Relaxed structures: amorphous SiO2/HfO2 with an oxide layer of 75% Ag and 25% Sm

Each slab has the added oxide between SiO2 below and HfO2 above. Learned potentials melted, quenched and relaxed it. DFT then relaxed only its middle, for up to 12 steps.

A slab (Ag6Hf24O102Si24Sm2), relaxed in r2SCAN:
158
Lattice="10.5 0 0 0 10.5 0 0 0 29" pbc="T T F"
O 3.676 7.601 5.34
O 3.082 10.198 5.474
O 2.122 2.226 5.637
O 2.661 4.949 5.631
O 5.307 5.463 5.556
O 0.123 4.007 5.832
O 5.762 9.239 5.847
Si 3.829 6.07 5.937
Si 4.127 9.036 6.019
O 0.396 0.261 6.065
O 7.866 4.524 6.089
O 7.292 7.121 6.08
O 8.358 9.813 6.144
Si 1.979 0.696 6.213
O 8.884 2.026 6.19
Si 1.704 3.715 6.194
Si 6.698 5.622 6.436
Si 9.169 3.607 6.514
Si 7.172 8.71 6.513
Si 9.377 0.523 6.642
O 3.804 6.419 7.52
O 4.008 9.13 7.636
O 2.336 0.606 7.808
O 1.901 3.538 7.796
O 6.119 5.39 7.988
O 9.402 3.874 8.099
O 7.287 8.563 8.147
O 9.405 0.626 8.269
O 8.967 6.445 8.383
Si 3.455 10.267 8.631
Si 4.685 5.792 8.711
Si 9.754 5.168 9.004
O 0.86 5.498 9.056
Si 8.414 7.812 9.057
O 4.608 0.813 9.154
Si 2.018 4.315 9.221
O 9.669 8.766 9.311
O 3.588 4.741 9.351
Si 9.431 10.327 9.654
O 4.964 6.812 9.914
O 2.853 9.49 9.904
O 8.034 0.083 10.394
O 7.745 7.325 10.428
O 1.653 3.397 10.54
O 0.159 0.212 10.607
O 9.249 5.09 10.563
Si 4.734 1.491 10.677
O 5.186 3.04 10.802
O 2.513 7.078 11.017
O 6.789 4.91 11.074
Si 7.977 5.956 11.247
Ag 9.438 2.941 11.322
Si 4.111 6.722 11.296
Si 2.798 8.686 11.284
O 3.261 1.473 11.362
O 5.761 0.591 11.54
Si 7.348 0.428 11.84
Si 2.179 2.57 11.912
Si 5.608 4.178 11.924
O 4.285 8.267 11.959
O 4.468 5.391 12.086
Si 0.618 0.033 12.154
O 1.876 9.51 12.287
O 0.965 1.583 12.49
O 8.088 1.704 12.482
O 8.225 6.408 12.724
O 7.493 9.6 12.799
O 10.053 9.88 13.141
O 2.547 3.478 13.154
O 6.038 3.653 13.343
Ag 5.197 8.709 13.921
Si 8.669 9.507 13.944
Si 8.074 6.515 14.362
Sm 8.145 3.063 14.514
O 8.812 8.024 14.623
Ag 1.061 3.144 14.76
O 6.54 6.663 14.839
Ag 4.295 3.456 14.867
O 8.812 5.217 14.89
O 8.435 0.194 14.996
O 6.655 2.192 15.847
O 6.032 9.152 15.84
O 9.867 2.6 15.92
Ag 0.126 0.273 15.966
Ag 2.478 5.173 16.07
O 3.76 6.986 16.267
Hf 6.954 0.237 16.523
Hf 5.825 7.183 16.7
O 4.202 3 17.025
O 5.552 5.174 17.532
O 1.111 6.597 17.536
O 1.282 9.275 17.503
O 8.318 9.674 17.521
O 7.669 6.877 17.581
Sm 9.716 7.863 17.616
O 1.104 1.442 17.685
Hf 6.26 3.05 17.712
O 8.11 4.064 17.722
O 1.117 3.966 17.751
Hf 2.736 7.822 17.834
O 5.512 0.864 17.921
Hf 9.775 2.707 18.038
O 7.88 1.625 18.139
O 4.733 8.447 18.062
Hf 2.681 2.631 18.175
Hf 1.014 5.35 19.231
Hf 7.927 5.505 19.175
Hf 4.676 10.092 19.239
Hf 1.186 10.473 19.204
O 3.045 1.014 19.291
O 2.947 6.378 19.253
O 9.737 6.391 19.318
Hf 4.736 5.399 19.4
Hf 8.343 10.498 19.362
O 9.993 1.204 19.488
O 9.927 9.158 19.641
O 6.185 3.74 19.667
O 2.955 3.875 19.714
O 9.964 3.894 19.709
O 2.79 9.049 19.674
O 6.287 6.472 19.816
O 6.514 9.54 19.798
O 1.15 5.031 21.394
O 4.652 5.034 21.396
O 8.141 5.032 21.398
O 1.148 10.279 21.389
O 4.648 10.282 21.384
O 8.139 10.281 21.386
O 1.153 2.502 21.583
O 4.649 2.505 21.588
O 8.148 2.505 21.585
O 1.151 7.752 21.585
O 4.654 7.751 21.588
O 8.15 7.752 21.585
Hf 2.901 3.618 21.876
Hf 6.399 3.622 21.879
Hf 9.901 3.619 21.875
Hf 2.903 8.866 21.869
Hf 6.401 8.868 21.869
Hf 9.9 8.867 21.871
Hf 1.15 1.029 22.973
Hf 4.649 1.028 22.972
Hf 8.147 1.031 22.971
Hf 1.152 6.282 22.977
Hf 4.653 6.281 22.982
Hf 8.15 6.282 22.981
O 9.902 4.985 23.349
O 2.902 10.232 23.342
O 6.396 10.235 23.343
O 9.893 10.234 23.342
O 2.898 2.174 23.402
O 6.399 2.177 23.402
O 9.901 2.175 23.395
O 2.901 4.984 23.351
O 6.398 4.985 23.36
O 2.901 7.426 23.4
O 6.403 7.43 23.404
O 9.901 7.427 23.4

A slab (Ag6Hf24O102Si24Sm2), relaxed in r2SCAN:
158
Lattice="10.5 0 0 0 10.5 0 0 0 29" pbc="T T F"
O 2.317 4.683 5.491
O 4.77 3.497 5.684
O 10.159 4.002 5.653
O 4.715 6.122 5.762
O 7.372 3.883 6.043
Si 3.841 4.795 6.083
O 1.594 2.268 6.265
Si 1.159 3.825 6.279
O 6.919 7.622 6.295
O 6.469 1.469 6.517
O 2.811 0.039 6.637
Si 6.066 3.047 6.567
Si 8.874 3.632 6.605
O 8.157 9.908 6.638
Si 5.41 7.195 6.771
O 4.389 8.449 6.84
O 8.982 2.022 6.898
O 9.612 7.793 7.052
Si 7.846 0.887 7.194
Si 8.081 8.376 7.179
Si 2.26 1.358 7.413
Si 3.17 9.232 7.53
O 3.602 4.779 7.682
O 1.856 8.238 7.697
O 1.033 4.197 7.866
O 8.996 4.578 7.928
O 5.712 3.369 8.139
O 3.384 2.216 8.226
Si 0.318 7.854 8.172
O 5.585 6.609 8.287
O 1.217 0.791 8.516
Si 4.162 3.597 8.625
O 7.567 8.204 8.738
O 7.768 0.681 8.78
Si 10.361 4.846 8.78
O 0.245 6.421 8.946
O 3.718 9.927 8.907
O 10.392 9.069 9.149
Si 6.373 7.44 9.472
Si 0.432 0.03 9.684
O 10.161 3.958 10.141
O 5.63 0.761 10.218
O 9.929 1.195 10.161
O 3.943 3.918 10.16
O 5.462 8.536 10.216
Si 4.67 9.948 10.205
Si 7.242 1.003 10.27
O 7.809 2.5 10.613
O 7.017 6.581 10.691
Si 9.455 2.596 10.829
O 1.3 10.123 10.968
O 7.764 10.487 11.445
Ag 2.306 4.375 11.511
Ag 5.048 5.031 11.533
O 3.799 9.94 11.548
Si 2.404 0.078 12.034
O 2.507 1.666 12.24
Si 7.534 6.75 12.243
O 9.808 2.642 12.371
O 8.851 5.944 12.534
O 7.778 8.251 12.849
Si 7.531 9.882 12.924
O 6.24 6.153 13.087
Ag 3.946 2.86 13.294
O 5.95 10.049 13.322
O 1.51 4.993 13.404
Ag 2.917 6.581 13.436
O 1.985 9.864 13.446
Sm 9.954 4.424 13.61
Ag 1.316 1.887 14.039
O 8.413 10.466 14.123
O 4.396 4.732 14.232
O 3.996 8.32 14.206
Si 5.865 5.291 14.475
O 6.912 4.055 14.591
Si 5.19 9.433 14.601
Si 2.786 9.38 14.767
O 4.01 10.442 15.202
Ag 2.458 4.32 15.429
O 9.022 5.205 15.588
Sm 8.384 7.485 15.74
O 6.243 8.95 15.7
O 0.32 1.57 15.799
O 8.451 2.557 15.765
O 6.199 6.19 15.757
Si 7.909 4.032 15.904
O 1.828 8.835 15.867
Hf 8.961 0.645 15.967
O 9.703 9.29 16.309
O 7.347 0.1 17.426
O 4.521 4.254 17.437
O 7.337 4.307 17.408
O 1.902 3.948 17.525
O 9.897 7.063 17.535
Hf 0.761 8.916 17.639
O 1.808 0.312 17.729
Hf 0.805 2.137 17.686
O 4.697 7.444 17.676
O 7.312 7.47 17.707
O 1.871 7.166 17.835
Hf 5.997 9.054 17.808
Hf 5.726 5.697 17.872
O 9.662 1.072 18.026
O 9.962 3.69 18.137
Hf 0.573 5.496 18.229
O 4.408 9.5 18.957
O 4.246 2.078 19.14
Hf 3.398 3.89 19.082
Hf 8.314 0.296 19.214
Hf 8.318 3.988 19.239
Hf 3.298 7.448 19.195
O 9.666 9.138 19.152
Hf 3.102 0.493 19.272
Hf 8.627 7.411 19.255
O 4.395 5.692 19.504
O 1.7 2.173 19.624
O 7.067 5.615 19.614
O 9.628 5.665 19.64
O 7.523 2.156 19.67
O 1.875 5.515 19.72
O 1.914 9.055 19.653
O 7.075 9.104 19.651
O 3.039 0.38 21.332
O 8.29 0.373 21.34
O 3.037 3.881 21.336
O 8.287 3.878 21.339
O 3.032 7.388 21.334
O 8.284 7.377 21.338
O 0.513 0.38 21.527
O 5.764 0.379 21.533
O 0.511 3.881 21.528
O 5.764 3.88 21.533
O 0.508 7.382 21.528
O 5.759 7.38 21.53
Hf 1.629 2.131 21.817
Hf 6.879 2.129 21.826
Hf 1.625 5.633 21.819
Hf 6.876 5.631 21.824
Hf 1.628 9.131 21.816
Hf 6.877 9.129 21.823
Hf 4.292 0.378 22.918
Hf 9.547 0.377 22.919
Hf 4.292 3.879 22.92
Hf 9.544 3.878 22.921
Hf 4.289 7.381 22.918
Hf 9.542 7.379 22.92
O 0.193 2.128 23.341
O 3 2.132 23.289
O 5.441 2.129 23.346
O 8.253 2.131 23.295
O 0.19 5.63 23.343
O 2.997 5.635 23.289
O 5.437 5.63 23.346
O 8.25 5.631 23.294
O 0.192 9.13 23.343
O 2.999 9.136 23.29
O 5.44 9.127 23.346
O 8.25 9.128 23.296

A slab (Ag6Hf24O102Si24Sm2), relaxed in r2SCAN:
158
Lattice="10.5 0 0 0 10.5 0 0 0 29" pbc="T T F"
O 1.498 8.148 5.272
O 4.139 8.991 5.402
O 9.318 9.075 5.374
O 6.758 9.815 5.642
O 3.448 6.298 5.692
Si 2.994 7.885 5.875
Si 0.307 8.926 6.063
O 0.81 10.486 6.167
Si 5.265 9.789 6.328
Si 8.231 9.89 6.3
O 5.073 0.924 6.503
O 8.931 0.849 6.692
O 4.364 3.748 6.733
O 0.397 2.699 6.945
Si 3.603 5.219 6.953
Si 0.012 1.104 7.055
Si 4.455 2.186 7.34
O 2.082 4.79 7.384
O 2.952 1.601 7.538
O 2.825 8.132 7.483
O 10.45 8.149 7.482
O 5.263 8.869 7.706
O 8.076 9.159 7.733
Si 1.056 3.74 8.053
O 4.382 6.175 8.061
O 8.307 6.559 8.153
Si 4.171 7.804 8.341
Si 9.045 8.014 8.311
O 0.596 0.721 8.553
O 5.297 2.321 8.739
Si 2.056 1.378 8.871
O 6.665 4.502 8.854
O 10.365 4.466 8.86
O 1.8 2.932 9.268
Si 7.577 5.761 9.369
Ag 7.591 0.963 9.532
Si 5.85 3.423 9.825
O 3.661 7.738 9.832
O 9.428 8.339 9.831
O 2.633 0.459 10.036
Si 10.436 5.273 10.307
O 6.624 6.745 10.256
O 8.827 5.518 10.395
O 1.159 6.437 10.397
O 4.538 4.039 10.622
O 6.859 2.667 10.787
Si 2.571 7.229 10.913
O 7.428 9.604 10.868
O 4.748 9.881 10.853
Si 8.868 8.85 11.268
Si 3.206 10.175 11.358
O 2.363 8.708 11.616
O 0.092 4.383 11.657
O 3.401 6.128 11.791
Si 6.032 9.645 11.797
Si 6.891 6.966 11.868
Si 3.769 4.554 11.967
O 8.392 7.539 12.12
O 9.9 9.682 12.127
Ag 8.528 3.142 12.207
O 5.89 8.121 12.387
O 2.414 3.8 12.456
O 6.755 5.535 12.556
O 3.262 0.575 12.659
O 6.221 0.315 12.847
Si 1.004 4.434 13.033
O 4.725 4.138 13.242
Ag 0.485 8.016 13.238
Ag 8.483 0.437 13.359
O 1.149 5.901 13.654
Sm 4.777 1.661 13.901
Si 6.143 4.778 13.863
O 0.215 3.451 14.047
O 7.042 3.438 14.092
O 9.21 1.545 15.099
O 5.917 5.746 15.061
O 6.461 0.835 15.428
Si 10.352 2.638 15.426
Ag 1.947 6.464 15.522
O 5.305 8.712 15.746
O 3.8 0.923 15.788
O 1.31 2.112 15.93
Hf 7.411 2.46 15.885
O 5.549 3.192 16.315
O 9.448 3.535 16.499
O 1.733 10.021 16.472
Si 2.357 0.992 16.564
Sm 5.24 6.847 16.824
Hf 5.362 10.238 16.756
O 2.834 7.265 17.221
O 7.404 2.201 17.919
Ag 1.903 3.84 17.899
O 7.379 7.315 17.86
O 3.925 4.922 17.968
O 10.497 7.471 18.043
Hf 1.755 8.751 18.032
O 7.05 10.032 18.015
O 2.74 1.561 18.058
O 3.837 9.665 18.147
Hf 5.433 3.608 18.238
O 10.316 10.003 18.185
O 7.116 4.718 18.259
Hf 8.736 8.669 18.477
Hf 8.948 3.411 18.614
O 0.235 2.513 18.701
O 5.199 1.895 19.263
O 5.215 7.125 19.274
Hf 3.681 0.517 19.6
Hf 7.01 0.804 19.617
Hf 3.549 6.092 19.639
Hf 7.042 6.242 19.596
Hf 10.421 0.81 19.661
Hf 0.213 6.397 19.782
O 1.978 7.495 19.785
O 8.669 2.027 20.033
O 9.097 4.886 19.974
O 8.799 7.399 20.028
O 1.768 10.27 20.022
O 1.721 4.953 20.079
O 8.699 10.027 20.119
O 5.298 4.742 20.166
O 5.404 10.11 20.238
O 0.07 0.761 21.787
O 3.555 0.753 21.781
O 7.075 0.755 21.786
O 0.072 6.01 21.781
O 3.572 6.006 21.785
O 7.053 6.009 21.786
O 0.066 3.487 21.984
O 3.564 3.477 21.968
O 7.06 3.483 21.974
O 0.07 8.733 21.974
O 3.568 8.729 21.976
O 7.072 8.733 21.983
Hf 1.818 4.6 22.265
Hf 5.31 4.603 22.269
Hf 8.813 4.598 22.267
Hf 5.318 9.844 22.265
Hf 1.819 9.851 22.267
Hf 8.822 9.852 22.273
Hf 0.066 2.014 23.37
Hf 3.562 2.013 23.362
Hf 7.063 2.016 23.364
Hf 0.07 7.266 23.364
Hf 3.567 7.263 23.368
Hf 7.067 7.262 23.37
O 1.814 0.722 23.742
O 5.313 0.722 23.729
O 8.82 0.724 23.744
O 1.82 5.973 23.736
O 5.313 5.971 23.747
O 8.815 5.973 23.733
O 1.82 3.165 23.793
O 5.31 3.163 23.793
O 8.809 3.163 23.792
O 1.817 8.415 23.794
O 5.317 8.413 23.796
O 8.822 8.413 23.796

A slab (Ag6Hf24O102Si24Sm2), relaxed in r2SCAN:
158
Lattice="10.5 0 0 0 10.5 0 0 0 29" pbc="T T F"
O 9.98 6.447 5.413
O 8.835 9.25 5.433
O 8.344 1.584 5.84
O 1.002 4.284 5.759
Si 9.176 7.733 6.051
O 4.013 0.08 6.214
O 3.7 4.014 6.176
O 8.813 4.104 6.154
O 7.734 7.048 6.243
O 5.351 8.254 6.207
O 2.123 1.965 6.279
Si 10.143 5.045 6.253
Si 8.335 0.041 6.362
O 6.27 3.27 6.425
Si 2.203 3.553 6.584
O 1.362 9.98 6.638
Si 7.845 2.907 6.675
O 6.756 10.362 6.702
O 5.545 5.747 6.794
Si 5.262 9.753 6.83
Si 2.582 0.539 6.867
Si 6.294 7.138 6.924
Si 5.084 4.227 6.992
O 10.095 8.07 7.348
O 9.394 0.018 7.617
Si 0.196 9.522 7.703
O 10.331 5.324 7.855
O 1.98 3.914 8.172
O 7.871 2.614 8.29
O 4.989 9.603 8.417
O 2.798 0.661 8.466
O 6.611 7.559 8.472
O 4.756 4.007 8.562
Si 0.583 4.335 8.902
O 10.26 2.956 9.075
O 0.914 9.46 9.152
Si 5.872 8.654 9.406
Si 8.847 2.369 9.561
Si 2.053 0.003 9.752
O 8.956 0.812 10.045
O 6.524 5.196 10.029
Si 5.283 4.24 10.057
O 7.007 9.542 10.123
O 0.808 5.107 10.287
O 2.454 7.232 10.61
O 4.991 7.962 10.565
O 3.115 9.721 10.655
O 1.43 1.119 10.754
O 5.638 2.785 10.807
O 8.26 3.087 10.907
O 3.969 4.795 10.866
Si 8.034 10.387 10.988
Si 3.542 8.277 11.235
Si 1.342 6.278 11.252
Ag 7.512 6.099 11.508
Si 6.952 2.529 11.704
O 0.061 7.18 11.682
O 8.897 9.333 11.882
O 7.244 0.924 12.003
O 2.61 2.991 12.239
Si 1.662 1.668 12.272
Si 3.265 4.443 12.252
O 2.056 5.528 12.533
Si 9.643 8.103 12.63
O 3.586 8.285 12.841
O 0.25 2.064 12.971
O 2.479 0.638 13.219
O 6.771 3.221 13.159
O 8.522 6.997 13.2
O 4.398 4.551 13.427
O 10.497 8.746 13.821
Ag 9.264 0.848 13.983
Si 5.808 4.095 14.137
O 6.647 5.468 14.447
Sm 3.297 9.698 14.479
Si 7.659 6.715 14.591
Ag 1.135 7.2 14.643
O 6.83 8.095 14.789
Ag 1.011 2.081 15.058
O 5.371 3.268 15.44
Ag 3.063 4.023 15.486
O 5.223 10.417 15.661
O 8.672 6.498 15.824
O 2.051 5.906 15.883
Ag 0.065 9.509 15.982
O 8.455 0.248 16.067
Hf 6.86 9.51 16.125
O 1.926 0.311 16.195
Sm 5.258 1.745 17.134
O 3.255 2.734 17.593
O 7.299 2.727 17.636
O 0.009 5.044 17.601
O 6.888 8.034 17.608
Hf 1.841 6.267 17.747
O 0.066 7.65 17.68
O 3.516 7.793 17.732
O 0.033 2.12 17.778
O 3.765 5.282 17.788
O 6.952 5.446 17.826
Hf 8.908 6.242 17.794
Hf 8.645 1.301 17.925
Hf 2 1.2 17.97
O 6.752 0.102 18.082
Hf 5.276 6.494 18.241
O 3.832 0.229 18.405
O 1.491 10.098 19.118
O 9.028 10.123 19.069
Hf 0.063 3.727 19.202
Hf 3.573 3.871 19.293
Hf 7.031 3.916 19.283
O 1.774 4.913 19.347
Hf 0.039 8.775 19.324
Hf 3.353 9.04 19.251
Hf 7.2 9.076 19.302
O 8.845 4.899 19.438
O 5.292 2.603 19.598
O 8.739 2.376 19.745
O 5.304 5.183 19.746
O 8.7 7.635 19.65
O 5.303 8.044 19.703
O 1.81 2.419 19.762
O 1.774 7.643 19.756
O 0.02 3.618 21.388
O 3.519 3.617 21.391
O 7.024 3.621 21.393
O 0.025 8.867 21.4
O 3.534 8.871 21.398
O 7.03 8.872 21.403
O 0.025 1.093 21.582
O 3.525 1.095 21.588
O 7.026 1.098 21.595
O 0.025 6.347 21.586
O 3.525 6.347 21.586
O 7.025 6.348 21.593
Hf 1.774 2.212 21.872
Hf 5.274 2.213 21.879
Hf 8.777 2.213 21.876
Hf 1.776 7.463 21.881
Hf 5.277 7.464 21.885
Hf 8.777 7.466 21.886
Hf 0.023 4.876 22.971
Hf 3.522 4.877 22.972
Hf 7.024 4.878 22.977
Hf 0.027 10.131 22.978
Hf 3.527 10.129 22.98
Hf 7.027 10.13 22.984
O 1.772 3.587 23.341
O 5.272 3.587 23.346
O 8.774 3.589 23.345
O 1.779 8.838 23.35
O 1.773 0.78 23.404
O 5.274 0.78 23.409
O 8.78 0.781 23.405
O 1.774 6.027 23.402
O 5.271 6.027 23.408
O 8.776 6.028 23.406
O 5.277 8.84 23.355
O 8.777 8.839 23.358

A slab (Ag6Hf24O102Si24Sm2), relaxed in r2SCAN:
158
Lattice="10.5 0 0 0 10.5 0 0 0 29" pbc="T T F"
O 6.786 10.088 5.368
O 1.712 0.873 5.496
O 9.535 0.22 5.573
O 4.285 0.281 5.561
O 4.627 8.132 5.627
O 7.779 2.079 5.927
O 3.583 2.873 5.92
O 4.343 5.45 5.875
O 2.183 6.984 5.942
Si 5.308 9.598 5.978
Si 8.001 0.454 6.106
Si 3.167 1.306 6.129
Si 0.483 0.132 6.308
Si 3.774 6.914 6.339
O 9.868 6.897 6.252
O 8.024 4.979 6.519
O 0.832 9.074 6.581
Si 4.42 4.039 6.702
Si 0.841 7.464 6.73
Si 7.532 3.424 6.851
O 5.934 3.531 6.909
Si 8.569 6.41 7.141
O 7.524 7.674 7.383
O 5.565 9.463 7.575
O 7.997 10.326 7.635
O 3.092 1.121 7.734
O 0.487 0.898 7.754
O 3.866 6.94 7.983
Si 7.041 9.083 8.137
O 8.294 2.97 8.202
O 3.903 4.361 8.217
O 1.005 6.893 8.254
Si 1.804 0.98 8.699
O 9.058 6.115 8.652
Si 3.947 5.738 9.09
Si 10.308 6.795 9.363
O 1.749 2.425 9.492
O 6.929 8.776 9.7
Si 8.184 2.622 9.796
O 2.081 10.341 9.835
O 5.301 5.853 9.905
O 9.873 8.286 9.931
O 4.184 8.765 10.041
O 9.384 1.556 10.223
O 6.642 2.205 10.22
O 2.699 5.896 10.152
O 0.049 5.833 10.625
O 3.915 1.762 10.713
Si 5.686 9.004 10.686
O 8.509 3.859 10.815
Si 2.828 9.237 10.783
Si 2.49 2.53 10.936
O 5.793 0.021 11.167
Si 5.475 1.585 11.205
O 1.557 8.33 11.181
Si 10.473 8.699 11.387
Si 10.215 1.328 11.626
Ag 6.141 4.987 11.575
O 2.898 3.906 11.7
Si 2.753 5.549 11.728
O 1.311 1.761 11.835
O 10.186 10.212 11.876
O 5.817 8.11 12.035
Si 10.466 6.053 12.224
Si 8.664 3.695 12.44
O 3.463 9.304 12.361
O 3.838 6.513 12.482
O 9.984 7.595 12.493
O 5.407 2.022 12.746
O 9.412 2.251 12.717
O 1.475 5.796 12.694
O 9.521 4.976 12.943
Si 4.425 7.98 12.874
O 7.246 3.778 13.158
Ag 3.29 0.728 13.658
Hf 5.66 3.205 14.385
O 4.678 8.185 14.437
O 3.528 2.8 14.764
O 5.799 5.056 14.991
Ag 7.016 8.245 15.017
O 9.083 9.231 15.147
Ag 7.843 0.437 15.256
O 2.783 5.888 15.315
O 1.908 8.968 15.521
O 6.498 2.114 15.789
O 0.403 4.297 15.92
Hf 3.34 7.602 15.948
Hf 2.447 4.099 15.958
Hf 0.085 8.822 16.242
Ag 4.034 1.32 16.308
O 7.887 6.494 16.472
Hf 6.126 5.497 16.88
O 4.417 4.132 16.987
Hf 9.537 5.229 16.967
O 10.487 7.022 17.011
O 5.077 7.24 17.06
O 9.095 1.385 17.272
O 7.765 4.189 17.461
Hf 7.38 2.231 17.744
O 2.655 7.282 17.811
O 2.169 3.53 17.88
O 4.108 10.498 17.914
Ag 7.802 7.891 18.12
O 0.284 9.573 18.107
O 7.125 0.117 18.179
O 5.548 2.254 18.842
O 10.373 5.026 18.814
Sm 2.119 0.195 18.894
Hf 9.192 0.307 19.03
Hf 4.162 3.745 18.951
O 5.399 5.44 18.973
Hf 4.302 7.195 19.083
Sm 0.864 7.206 19.203
Hf 5.536 0.082 19.284
O 0.351 1.653 19.331
O 5.58 8.639 19.444
Hf 1 3.456 19.505
O 8.158 1.923 19.716
O 2.773 5.364 19.735
O 8.582 9 19.734
O 2.9 2.189 19.774
O 2.731 8.733 19.789
O 4.384 0.162 21.32
O 9.633 0.16 21.319
O 4.384 3.665 21.321
O 9.635 3.661 21.318
O 4.385 7.164 21.32
O 9.634 7.16 21.318
O 1.856 0.163 21.516
O 7.105 0.161 21.514
O 1.856 3.661 21.517
O 7.107 3.66 21.515
O 1.856 7.163 21.515
O 7.105 7.16 21.514
Hf 2.968 1.912 21.804
Hf 8.218 1.911 21.8
Hf 2.969 5.414 21.804
Hf 8.22 5.411 21.8
Hf 2.97 8.913 21.803
Hf 8.218 8.911 21.801
Hf 0.383 0.16 22.905
Hf 5.633 0.16 22.905
Hf 0.381 3.66 22.904
Hf 5.633 3.661 22.906
Hf 0.381 7.16 22.904
Hf 5.632 7.16 22.904
O 1.527 1.91 23.328
O 4.335 1.914 23.279
O 6.777 1.91 23.327
O 9.584 1.913 23.276
O 1.526 5.411 23.326
O 4.335 5.417 23.28
O 6.777 5.41 23.326
O 9.585 5.412 23.277
O 1.527 8.911 23.328
O 4.335 8.914 23.279
O 6.778 8.91 23.324
O 9.585 8.911 23.276

A slab (Ag6Hf24O102Si24Sm2), relaxed in r2SCAN:
158
Lattice="10.5 0 0 0 10.5 0 0 0 28" pbc="T T F"
O 10.209 9.089 5.117
O 7.659 10.104 5.107
O 9.969 1.146 5.205
O 5.818 1.536 5.222
O 5.078 9.391 5.182
O 4.571 6.675 5.298
O 2.568 8.235 5.317
O 1.618 2.688 5.468
Si 9.177 10.267 5.638
Si 6.171 0 5.683
O 4.926 4.071 5.669
O 2.42 5.132 5.709
Si 4.148 8.184 5.772
Si 1.2 8.951 5.831
O 1.77 10.483 5.843
O 7.561 3.459 5.857
Si 0.911 1.338 5.974
Si 6.017 2.934 6.061
Si 4.015 5.354 6.086
Si 1.333 4.062 6.302
O 10.188 4.301 6.309
Si 8.727 3.839 6.946
O 0.701 8.116 7.136
O 6.209 0.022 7.313
O 9.097 10.41 7.278
O 4.386 8.223 7.394
O 0.667 1.459 7.573
O 5.759 2.565 7.632
O 4.184 5.686 7.695
O 1.819 3.884 7.824
O 8.077 5.046 7.807
O 8.884 2.545 7.919
Si 9.695 1.157 8.164
Si 5.887 1.155 8.423
Si 4.749 7.035 8.455
O 1.636 6.319 8.749
O 6.361 6.863 8.665
Si 0.97 7.788 8.67
Si 7.257 5.585 9.083
Si 1.694 4.764 9.198
O 2.072 8.902 9.181
O 4.538 0.951 9.297
O 7.096 0.965 9.479
O 9.586 0.617 9.703
O 6.38 4.431 9.746
O 10.266 7.879 9.723
O 4.24 7.555 9.887
O 0.341 4.462 10.06
O 8.296 6.25 10.147
O 7.993 8.947 10.065
O 2.941 4.455 10.191
Si 8.15 0.034 10.274
Si 3.073 8.554 10.399
Si 8.897 7.681 10.558
Si 4.217 0.958 10.887
Ag 7.756 3.239 10.858
O 3.632 9.929 11.195
O 3.167 2.1 11.307
Si 0.023 4.093 11.633
O 2.35 7.785 11.596
O 5.554 1.27 11.741
O 9.624 2.784 11.72
Si 3.004 3.702 11.65
Ag 5.843 5.283 11.693
O 7.937 0.243 11.868
Ag 0.197 1.009 12.149
O 8.984 7.654 12.193
O 1.506 3.853 12.316
O 9.864 5.285 12.499
O 4.036 4.38 12.673
Si 6.629 0.602 12.782
Si 8.83 6.337 13.186
Hf 2.678 8.739 13.312
O 1.271 10.152 13.338
O 7.293 5.864 13.365
O 5.801 10.086 13.687
O 7.173 1.765 13.83
Ag 2.127 5.32 14.068
O 1.369 7.493 14.088
O 4.147 7.484 14.193
O 2.646 1.85 14.627
Sm 5.463 5.343 14.679
O 9.347 6.561 14.757
O 9.636 1.03 14.87
Si 8.348 1.981 14.985
O 8.787 3.538 14.971
Hf 1.158 0.558 15.138
O 3.068 9.799 15.203
Sm 5.091 0.992 15.421
O 4.765 3.403 15.493
Hf 0.455 7.593 15.781
Hf 4.046 8.179 16.019
Hf 2.903 3.029 16.178
O 7.367 1.705 16.342
O 2.012 4.766 16.335
Hf 8.951 4.95 16.321
O 0.489 9.487 16.466
O 5.058 6.579 16.553
O 1.084 2.004 16.685
O 7.114 5.288 16.703
O 2.318 7.381 16.686
O 5.54 9.451 16.741
O 10.424 6.151 17.083
O 3.828 1.533 17.252
O 9.163 3.501 17.789
O 8.679 8.811 17.847
Hf 1.817 5.85 18.091
Hf 6.841 9.249 18.222
Hf 7.606 2.226 18.284
Hf 5.684 5.684 18.281
Hf 0.255 2.314 18.447
O 3.74 5.301 18.382
O 9.205 0.965 18.517
Hf 10.455 9.444 18.519
Ag 3.917 3.059 18.861
Ag 3.704 10.495 18.858
O 1.218 0.512 19.006
O 6.55 0.593 18.97
O 6.524 3.905 18.951
O 1.258 4.029 18.97
O 6.33 7.493 18.971
O 1.089 7.75 18.958
O 5.109 2.33 20.641
O 10.358 2.328 20.637
O 5.112 5.829 20.64
O 10.363 5.831 20.64
O 5.112 9.332 20.641
O 10.361 9.333 20.64
O 2.387 2.33 20.839
O 7.637 2.329 20.836
O 2.39 5.828 20.838
O 7.64 5.829 20.834
O 2.389 9.33 20.837
O 7.638 9.33 20.844
Hf 1.276 0.579 21.122
Hf 6.526 0.579 21.126
Hf 1.276 4.079 21.124
Hf 6.525 4.079 21.123
Hf 1.278 7.579 21.123
Hf 6.527 7.579 21.125
Hf 3.861 2.329 22.228
Hf 9.113 2.328 22.224
Hf 3.864 5.828 22.227
Hf 9.112 5.828 22.225
Hf 3.863 9.329 22.226
Hf 9.116 9.328 22.228
O 2.718 0.58 22.65
O 5.16 0.581 22.599
O 10.411 0.58 22.597
O 5.159 4.078 22.597
O 7.968 4.079 22.647
O 10.408 4.079 22.594
O 2.72 7.58 22.649
O 5.16 7.577 22.598
O 10.41 7.581 22.596
O 7.97 0.581 22.652
O 2.717 4.08 22.652
O 7.969 7.576 22.651
